Relaxed structures from a DFT study of one Bi atom on free-standing monolayer 1T-HfSe2 with one Se vacancy in the upper face

They can include metastable forms and reference structures, such as a clean host or a free molecule. Learned potentials proposed many of the starting structures, and made any amorphous part.

A slab (BiHf16Se31, net moment 1 μB), relaxed in r2SCAN+rVV10:
48
Lattice="15.019 0 0 -7.5095 13.0068 0 0 0 17" pbc="T T F"
Se 0.002 2.157 6.682
Se 3.795 2.221 6.728
Se 7.514 2.153 6.728
Se 11.23 2.224 6.723
Se -1.893 5.415 6.717
Se 1.883 5.415 6.716
Se 9.37 5.428 6.75
Se -3.76 8.631 6.709
Se 3.765 8.631 6.709
Se 7.512 8.626 6.694
Se 0.003 8.684 6.705
Se -5.628 11.927 6.659
Se -1.874 11.946 6.679
Se 1.861 11.945 6.685
Se 5.619 11.928 6.657
Se 5.63 5.426 6.755
Hf 7.516 10.74 8.134
Hf 1.86 1.062 8.189
Hf 13.126 1.062 8.186
Hf -3.722 10.863 8.219
Hf 3.732 10.862 8.219
Hf 5.627 1.074 8.296
Hf 9.349 1.078 8.296
Hf 3.742 4.28 8.321
Hf 11.293 4.28 8.312
Hf 0.005 4.364 8.254
Hf 7.514 4.354 8.304
Hf -1.897 7.583 8.263
Hf 1.876 7.581 8.262
Hf 5.583 7.561 8.313
Hf 9.417 7.558 8.31
Hf 0.005 10.813 8.253
Se 7.513 0.014 9.845
Se -1.86 3.243 9.841
Se 1.84 3.242 9.837
Se 0.002 6.495 9.819
Se -1.879 9.768 9.805
Se 1.871 9.769 9.807
Se 5.662 9.824 9.781
Se 9.345 9.823 9.783
Se -3.753 12.956 9.793
Se 3.771 12.965 9.783
Se 5.619 3.247 9.863
Se 9.39 3.249 9.856
Se -3.74 6.542 9.86
Se 3.742 6.543 9.864
Se 7.512 6.499 9.855
Bi 0.02 0.168 10.343

A slab (BiHf16Se31, net moment 1 μB), relaxed in r2SCAN+rVV10:
48
Lattice="15.019 0 0 -7.5095 13.0068 0 0 0 17" pbc="T T F"
Se -0.002 2.179 6.65
Se -5.627 11.92 6.649
Se 5.622 11.92 6.649
Se 3.825 2.211 6.681
Se 11.19 2.211 6.682
Se -1.907 5.42 6.723
Se 1.902 5.421 6.723
Se -3.771 8.648 6.722
Se 3.766 8.649 6.722
Se 7.507 8.588 6.68
Se -0.002 8.673 6.704
Se -1.866 11.949 6.722
Se 1.861 11.948 6.723
Se 7.508 2.181 6.775
Se 5.641 5.414 6.774
Se 9.374 5.415 6.774
Hf 1.941 1.123 8.099
Hf 13.076 1.122 8.099
Hf 7.508 10.763 8.098
Hf -0.002 4.355 8.234
Hf -3.742 10.831 8.232
Hf 3.738 10.831 8.233
Hf 5.648 1.077 8.325
Hf 9.369 1.078 8.325
Hf 3.756 4.356 8.325
Hf 11.261 4.354 8.325
Hf -1.873 7.593 8.275
Hf 1.867 7.593 8.275
Hf 5.614 7.577 8.325
Hf 9.4 7.575 8.325
Hf -0.002 10.833 8.275
Hf 7.508 4.336 8.366
Se -1.837 3.191 9.792
Se 1.833 3.19 9.792
Se -0.002 6.487 9.823
Se -5.669 9.826 9.79
Se -1.896 9.766 9.822
Se 1.891 9.766 9.823
Se 5.663 9.824 9.791
Se -3.834 13.003 9.791
Se 3.829 13.002 9.791
Se 5.614 3.244 9.884
Se 9.401 3.244 9.885
Se -3.741 6.514 9.888
Se 3.737 6.514 9.888
Se 7.507 6.523 9.884
Se -0.003 12.99 9.889
Bi 15.018 0 10.351

A slab (BiHf16Se31, net moment 1 μB), relaxed in r2SCAN+rVV10:
48
Lattice="15.019 0 0 -7.5095 13.0068 0 0 0 17" pbc="T T F"
Bi 13.774 0.719 5.973
Se 10.886 2.386 7.611
Se 3.948 2.251 7.683
Se 7.534 8.463 7.683
Se 0.145 2.059 7.847
Se 7.468 2.228 7.848
Se -1.931 5.436 7.767
Se 1.88 5.423 7.78
Se 9.314 5.426 7.847
Se -3.772 8.654 7.805
Se -0.02 8.683 7.767
Se 3.753 8.667 7.78
Se -5.64 11.928 7.847
Se -1.871 11.946 7.806
Se 5.799 11.853 7.847
Se 1.836 11.961 7.768
Se 5.633 5.419 7.865
Hf 12.766 1.301 8.868
Hf 2.302 1.146 9.163
Hf 7.669 10.441 9.162
Hf -0.058 4.486 9.319
Hf -1.901 7.61 9.333
Hf 1.867 7.593 9.303
Hf -0.032 10.848 9.334
Hf 3.594 10.814 9.319
Hf 9.29 1.116 9.41
Hf 3.77 4.394 9.422
Hf 11.188 4.403 9.41
Hf 5.588 7.545 9.421
Hf 9.448 7.488 9.45
Hf -3.697 10.805 9.369
Hf 5.749 1.081 9.451
Hf 7.482 4.352 9.509
Se 11.389 0.065 10.715
Se 13.147 3.112 10.716
Se 1.788 3.129 10.759
Se 5.695 9.895 10.757
Se -0.001 6.493 10.923
Se -1.847 9.737 10.927
Se -5.623 9.765 10.934
Se 1.886 9.762 10.923
Se -3.759 12.994 10.935
Se 5.593 3.256 11.006
Se 9.378 3.257 11.003
Se -3.718 6.498 11.026
Se 3.719 6.524 10.993
Se 7.487 6.536 11.005
Se 0.023 12.978 11.027

A slab (BiHf16Se31, net moment 1 μB), relaxed in r2SCAN+rVV10:
48
Lattice="15.019 0 0 -7.5095 13.0068 0 0 0 17" pbc="T T F"
Bi 13.082 0.359 5.837
Se 10.874 2.407 7.664
Se 0.116 2.181 7.845
Se 3.922 2.298 7.817
Se 7.519 8.469 7.825
Se 1.906 5.443 7.927
Se -1.905 5.456 7.896
Se 3.731 8.645 7.949
Se -0.02 8.683 7.908
Se 5.693 11.734 7.917
Se 1.826 11.94 7.89
Se -1.906 11.965 7.945
Se 7.443 2.228 7.978
Se 5.637 5.434 8.007
Se 9.315 5.443 7.965
Se -3.779 8.675 7.965
Se -5.709 11.972 8.009
Hf 12.815 1.257 8.814
Hf 2.159 1.292 9.239
Hf 7.62 10.457 9.298
Hf -0.03 4.339 9.424
Hf 9.298 1.11 9.491
Hf 11.227 4.378 9.494
Hf -1.892 7.579 9.471
Hf 1.824 7.568 9.481
Hf -3.739 10.843 9.498
Hf 3.581 10.796 9.467
Hf -0.061 10.855 9.464
Hf 5.695 1.108 9.587
Hf 3.766 4.44 9.575
Hf 7.497 4.354 9.627
Hf 9.443 7.489 9.578
Hf 5.574 7.558 9.561
Se 11.421 0.099 10.753
Se 13.125 3.051 10.778
Se 5.67 9.905 10.923
Se 3.658 0.052 10.995
Se 1.829 3.187 10.991
Se -0.023 6.466 11.03
Se 9.397 3.243 11.093
Se 5.601 3.272 11.135
Se -3.737 6.481 11.139
Se 7.482 6.529 11.126
Se -1.894 9.759 11.05
Se 1.84 9.775 11.064
Se 9.362 9.769 11.051
Se 0.009 13.005 11.128
Se 3.714 6.547 11.163

A slab (BiHf16Se31, net moment 1 μB), relaxed in r2SCAN+rVV10:
48
Lattice="15.019 0 0 -7.5095 13.0068 0 0 0 17" pbc="T T F"
Bi -0.007 1.407 5.704
Se 3.918 2.233 7.952
Se 11.099 2.231 7.954
Se 7.508 8.445 7.956
Se 7.508 2.172 8.085
Se -1.884 5.395 8.11
Se 1.88 5.395 8.11
Se 5.644 5.375 8.132
Se 9.372 5.374 8.132
Se -3.771 8.631 8.072
Se -0.002 8.649 8.068
Se 3.768 8.631 8.072
Se -1.869 11.902 8.085
Se 1.865 11.902 8.086
Se -5.7 11.935 8.15
Se 5.695 11.936 8.152
Se -0.006 2.057 8.296
Hf 7.508 10.457 9.402
Hf 12.74 1.149 9.463
Hf 2.273 1.151 9.458
Hf -1.898 7.61 9.628
Hf 1.894 7.61 9.628
Hf -3.727 10.798 9.63
Hf -0.003 10.815 9.628
Hf 3.722 10.797 9.631
Hf 5.741 1.049 9.685
Hf 9.273 1.048 9.686
Hf 7.508 4.3 9.749
Hf 3.784 4.361 9.704
Hf 11.233 4.361 9.704
Hf -0.002 4.508 9.701
Hf 5.583 7.483 9.712
Hf 9.433 7.483 9.711
Se 1.836 3.126 11.111
Se 13.182 3.125 11.112
Se 5.694 9.771 11.139
Se 9.321 9.771 11.139
Se -1.887 9.739 11.207
Se 1.881 9.739 11.208
Se -3.772 12.979 11.204
Se 3.765 12.977 11.208
Se 5.62 3.215 11.25
Se 9.396 3.215 11.25
Se -3.73 6.481 11.292
Se -0.002 6.528 11.27
Se 3.726 6.481 11.292
Se 7.508 6.483 11.269
Se -0.003 12.945 11.296
